Relaxed structures from a DFT study of O3 adsorbed on Rh(111) precovered with 6.0 O per nm²

They can include metastable forms and reference structures, such as a clean host or a free molecule. Learned potentials proposed many of the starting structures, and made any amorphous part.

A slab (O9Rh64), relaxed in rev-vdW-DF2 with the first 32 atoms held:
73
Lattice="10.7803 0 0 -5.3901 9.336 0 0 0 22.5" pbc="T T F"
Rh 0 1.556 6
Rh 2.695 1.556 6
Rh 5.39 1.556 6
Rh 8.085 1.556 6
Rh -1.347 3.89 6
Rh 1.347 3.89 6
Rh 4.043 3.89 6
Rh 6.738 3.89 6
Rh -2.695 6.224 6
Rh 0 6.224 6
Rh 2.695 6.224 6
Rh 5.39 6.224 6
Rh -4.043 8.558 6
Rh -1.348 8.558 6
Rh 1.348 8.558 6
Rh 4.043 8.558 6
Rh 1.347 0.778 8.2
Rh 4.043 0.778 8.2
Rh 6.738 0.778 8.2
Rh 9.433 0.778 8.2
Rh 0 3.112 8.2
Rh 2.695 3.112 8.2
Rh 5.39 3.112 8.2
Rh 8.085 3.112 8.2
Rh -1.347 5.446 8.2
Rh 1.347 5.446 8.2
Rh 4.043 5.446 8.2
Rh 6.738 5.446 8.2
Rh -2.695 7.78 8.2
Rh 0 7.78 8.2
Rh 2.695 7.78 8.2
Rh 5.39 7.78 8.2
Rh 8.079 -0.001 10.326
Rh 6.738 2.33 10.331
Rh 5.394 4.665 10.349
Rh -2.692 9.334 10.341
Rh 5.391 0.001 10.395
Rh 1.344 2.34 10.351
Rh 4.044 2.332 10.389
Rh 9.417 2.317 10.406
Rh 0.004 4.657 10.362
Rh 2.688 4.66 10.361
Rh 8.082 4.667 10.378
Rh -4.04 7.003 10.412
Rh -1.333 6.996 10.38
Rh 1.346 6.993 10.401
Rh 4.028 6.999 10.394
Rh 5.391 9.324 10.374
Rh 5.314 1.547 12.596
Rh 0.005 1.599 12.557
Rh 2.703 1.619 12.598
Rh -1.341 3.854 12.554
Rh 1.337 3.904 12.579
Rh 4.031 3.878 12.567
Rh 6.734 3.875 12.559
Rh 5.385 6.213 12.594
Rh -1.338 8.595 12.602
Rh 1.315 8.569 12.561
Rh 4.022 8.591 12.567
Rh 8.118 1.589 12.723
Rh -2.766 6.205 12.681
Rh 2.687 6.232 12.676
Rh 0.036 6.258 12.687
Rh -4.099 8.559 12.686
O 1.336 0.898 13.84
O 6.6 2.379 13.833
O -1.353 5.355 13.816
O 4.098 5.399 13.845
O 2.669 9.235 13.841
O -2.638 7.837 13.851
O 1.364 6.284 14.36
O 1.334 3.947 14.536
O 1.356 5.189 15.21

A slab (O9Rh64), relaxed in rev-vdW-DF2 with the first 32 atoms held:
73
Lattice="10.7803 0 0 -5.3901 9.336 0 0 0 22.5" pbc="T T F"
Rh 0 1.556 6
Rh 2.695 1.556 6
Rh 5.39 1.556 6
Rh 8.085 1.556 6
Rh -1.347 3.89 6
Rh 1.347 3.89 6
Rh 4.043 3.89 6
Rh 6.738 3.89 6
Rh -2.695 6.224 6
Rh 0 6.224 6
Rh 2.695 6.224 6
Rh 5.39 6.224 6
Rh -4.043 8.558 6
Rh -1.348 8.558 6
Rh 1.348 8.558 6
Rh 4.043 8.558 6
Rh 1.347 0.778 8.2
Rh 4.043 0.778 8.2
Rh 6.738 0.778 8.2
Rh 9.433 0.778 8.2
Rh 0 3.112 8.2
Rh 2.695 3.112 8.2
Rh 5.39 3.112 8.2
Rh 8.085 3.112 8.2
Rh -1.347 5.446 8.2
Rh 1.347 5.446 8.2
Rh 4.043 5.446 8.2
Rh 6.738 5.446 8.2
Rh -2.695 7.78 8.2
Rh 0 7.78 8.2
Rh 2.695 7.78 8.2
Rh 5.39 7.78 8.2
Rh -2.695 4.667 10.333
Rh 0.001 4.665 10.326
Rh 5.389 9.33 10.349
Rh 5.395 0.019 10.355
Rh -1.336 2.337 10.391
Rh 1.349 2.329 10.404
Rh 4.033 2.343 10.355
Rh 6.745 2.342 10.378
Rh 2.697 4.667 10.353
Rh 5.388 4.67 10.352
Rh -4.039 7.007 10.4
Rh -1.347 7.021 10.404
Rh 1.349 7.02 10.411
Rh 4.045 7.009 10.405
Rh -2.678 9.333 10.384
Rh 2.679 9.331 10.37
Rh 5.412 1.616 12.524
Rh 8.056 1.597 12.572
Rh -1.349 3.88 12.596
Rh 1.335 3.889 12.586
Rh 6.767 3.874 12.586
Rh 0.003 6.212 12.607
Rh -1.294 8.543 12.622
Rh -4.022 8.576 12.607
Rh 1.291 8.578 12.625
Rh 3.998 8.589 12.606
Rh -0.001 1.599 12.688
Rh 2.708 1.587 12.659
Rh 4.045 3.885 12.669
Rh -2.701 6.274 12.656
Rh 2.701 6.285 12.668
Rh 5.395 6.304 12.668
O -1.349 5.406 13.834
O 1.347 5.405 13.832
O 6.74 5.394 13.835
O 1.375 0.729 13.882
O 9.323 0.783 13.855
O 4.143 2.282 13.88
O 4.054 5.489 13.87
O -0.694 8.626 14.482
O 0.668 8.664 14.49

A slab (O9Rh64), relaxed in rev-vdW-DF2 with the first 32 atoms held:
73
Lattice="10.7803 0 0 -5.3901 9.336 0 0 0 22.5" pbc="T T F"
Rh 0 1.556 6
Rh 2.695 1.556 6
Rh 5.39 1.556 6
Rh 8.085 1.556 6
Rh -1.347 3.89 6
Rh 1.347 3.89 6
Rh 4.043 3.89 6
Rh 6.738 3.89 6
Rh -2.695 6.224 6
Rh 0 6.224 6
Rh 2.695 6.224 6
Rh 5.39 6.224 6
Rh -4.043 8.558 6
Rh -1.348 8.558 6
Rh 1.348 8.558 6
Rh 4.043 8.558 6
Rh 1.347 0.778 8.2
Rh 4.043 0.778 8.2
Rh 6.738 0.778 8.2
Rh 9.433 0.778 8.2
Rh 0 3.112 8.2
Rh 2.695 3.112 8.2
Rh 5.39 3.112 8.2
Rh 8.085 3.112 8.2
Rh -1.347 5.446 8.2
Rh 1.347 5.446 8.2
Rh 4.043 5.446 8.2
Rh 6.738 5.446 8.2
Rh -2.695 7.78 8.2
Rh 0 7.78 8.2
Rh 2.695 7.78 8.2
Rh 5.39 7.78 8.2
Rh 5.392 0.021 10.341
Rh 1.35 7.023 10.347
Rh 6.74 6.991 10.348
Rh 1.339 2.328 10.388
Rh 4.05 2.34 10.36
Rh 6.749 2.345 10.372
Rh 9.427 2.336 10.369
Rh 0.003 4.662 10.362
Rh 2.698 4.668 10.352
Rh 5.396 4.671 10.398
Rh 8.074 4.671 10.354
Rh -1.357 7.012 10.421
Rh 4.056 6.993 10.426
Rh -5.384 9.326 10.35
Rh -2.67 9.326 10.396
Rh 2.689 9.332 10.372
Rh 5.392 1.559 12.51
Rh -1.357 3.9 12.547
Rh 0.024 6.187 12.521
Rh -0.04 1.531 12.586
Rh 2.666 1.528 12.564
Rh 3.998 3.88 12.65
Rh 2.672 6.285 12.595
Rh 1.283 8.542 12.603
Rh -4.009 8.592 12.55
Rh -1.307 8.576 12.618
Rh 3.999 8.557 12.59
Rh 8.09 1.529 12.677
Rh 1.298 3.847 12.719
Rh -2.64 6.25 12.692
Rh 5.324 6.272 12.675
Rh 6.727 3.873 12.96
O -4.058 7.152 13.835
O 9.484 0.72 13.892
O 6.638 2.113 13.91
O 2.679 2.979 13.888
O -2.475 4.688 13.924
O 5.204 4.755 13.933
O 1.335 5.536 13.854
O -0.666 8.563 14.483
O 0.696 8.55 14.47

A slab (O9Rh64), relaxed in rev-vdW-DF2 with the first 32 atoms held:
73
Lattice="10.7803 0 0 -5.3901 9.336 0 0 0 22.5" pbc="T T F"
Rh 0 1.556 6
Rh 2.695 1.556 6
Rh 5.39 1.556 6
Rh 8.085 1.556 6
Rh -1.347 3.89 6
Rh 1.347 3.89 6
Rh 4.043 3.89 6
Rh 6.738 3.89 6
Rh -2.695 6.224 6
Rh 0 6.224 6
Rh 2.695 6.224 6
Rh 5.39 6.224 6
Rh -4.043 8.558 6
Rh -1.348 8.558 6
Rh 1.348 8.558 6
Rh 4.043 8.558 6
Rh 1.347 0.778 8.2
Rh 4.043 0.778 8.2
Rh 6.738 0.778 8.2
Rh 9.433 0.778 8.2
Rh 0 3.112 8.2
Rh 2.695 3.112 8.2
Rh 5.39 3.112 8.2
Rh 8.085 3.112 8.2
Rh -1.347 5.446 8.2
Rh 1.347 5.446 8.2
Rh 4.043 5.446 8.2
Rh 6.738 5.446 8.2
Rh -2.695 7.78 8.2
Rh 0 7.78 8.2
Rh 2.695 7.78 8.2
Rh 5.39 7.78 8.2
Rh -2.69 4.671 10.332
Rh -0.015 4.661 10.347
Rh 5.39 9.324 10.344
Rh 5.395 0.019 10.354
Rh 8.068 0.002 10.399
Rh -1.335 2.32 10.369
Rh 1.347 2.327 10.404
Rh 4.032 2.343 10.354
Rh 6.747 2.34 10.397
Rh 2.696 4.662 10.357
Rh 5.396 4.663 10.382
Rh -4.048 7.013 10.379
Rh -1.341 7.019 10.382
Rh 1.358 7.023 10.385
Rh 4.043 6.998 10.402
Rh -2.678 9.333 10.38
Rh 5.357 1.595 12.517
Rh -0.057 6.164 12.537
Rh -1.344 3.861 12.598
Rh 1.274 3.9 12.583
Rh -2.677 6.28 12.557
Rh -1.286 8.488 12.605
Rh 4.001 8.533 12.586
Rh -4.006 8.568 12.592
Rh 1.293 8.575 12.625
Rh 0.043 1.541 12.688
Rh 8.04 1.536 12.665
Rh 2.704 1.583 12.671
Rh 4.042 3.876 12.681
Rh 6.77 3.917 12.665
Rh 2.653 6.253 12.675
Rh 5.387 6.313 12.663
O 9.4 0.678 13.849
O 1.223 5.427 13.85
O 6.815 5.562 13.847
O 1.398 0.698 13.896
O 4.127 2.28 13.901
O 8.142 3.133 13.867
O 4.036 5.48 13.867
O -0.705 8.544 14.477
O 0.657 8.599 14.485

A slab (O9Rh64), relaxed in rev-vdW-DF2 with the first 32 atoms held:
73
Lattice="10.7803 0 0 -5.3901 9.336 0 0 0 22.5" pbc="T T F"
Rh 0 1.556 6
Rh 2.695 1.556 6
Rh 5.39 1.556 6
Rh 8.085 1.556 6
Rh -1.347 3.89 6
Rh 1.347 3.89 6
Rh 4.043 3.89 6
Rh 6.738 3.89 6
Rh -2.695 6.224 6
Rh 0 6.224 6
Rh 2.695 6.224 6
Rh 5.39 6.224 6
Rh -4.043 8.558 6
Rh -1.348 8.558 6
Rh 1.348 8.558 6
Rh 4.043 8.558 6
Rh 1.347 0.778 8.2
Rh 4.043 0.778 8.2
Rh 6.738 0.778 8.2
Rh 9.433 0.778 8.2
Rh 0 3.112 8.2
Rh 2.695 3.112 8.2
Rh 5.39 3.112 8.2
Rh 8.085 3.112 8.2
Rh -1.347 5.446 8.2
Rh 1.347 5.446 8.2
Rh 4.043 5.446 8.2
Rh 6.738 5.446 8.2
Rh -2.695 7.78 8.2
Rh 0 7.78 8.2
Rh 2.695 7.78 8.2
Rh 5.39 7.78 8.2
Rh -0.001 0.001 10.344
Rh 2.695 0 10.326
Rh 8.085 0.004 10.342
Rh 6.74 2.333 10.319
Rh 5.392 4.673 10.341
Rh 8.08 4.667 10.348
Rh 5.397 0.013 10.378
Rh 1.348 2.321 10.392
Rh 4.049 2.339 10.38
Rh 9.421 2.324 10.415
Rh 0.005 4.659 10.369
Rh 2.683 4.66 10.357
Rh -4.039 7.02 10.427
Rh -1.335 7.002 10.39
Rh 1.351 6.992 10.397
Rh 4.033 7.015 10.41
Rh 1.317 8.555 12.54
Rh 0.002 1.622 12.59
Rh 2.733 1.613 12.582
Rh 5.386 1.595 12.576
Rh -1.346 3.895 12.571
Rh 1.344 3.86 12.59
Rh 4.033 3.896 12.559
Rh 6.736 3.887 12.565
Rh -2.738 6.187 12.588
Rh 5.425 6.199 12.595
Rh -1.32 8.601 12.564
Rh 8.086 1.613 12.733
Rh 2.68 6.225 12.673
Rh -0.003 6.277 12.702
Rh -4.023 8.503 12.702
Rh 4.057 8.57 12.659
O 0.029 0.123 13.834
O 2.807 0.08 13.815
O -1.42 5.413 13.846
O 4.114 5.406 13.841
O 2.59 9.261 13.829
O 6.626 2.428 13.87
O 1.363 6.27 14.349
O 1.32 3.937 14.557
O 1.369 5.18 15.213
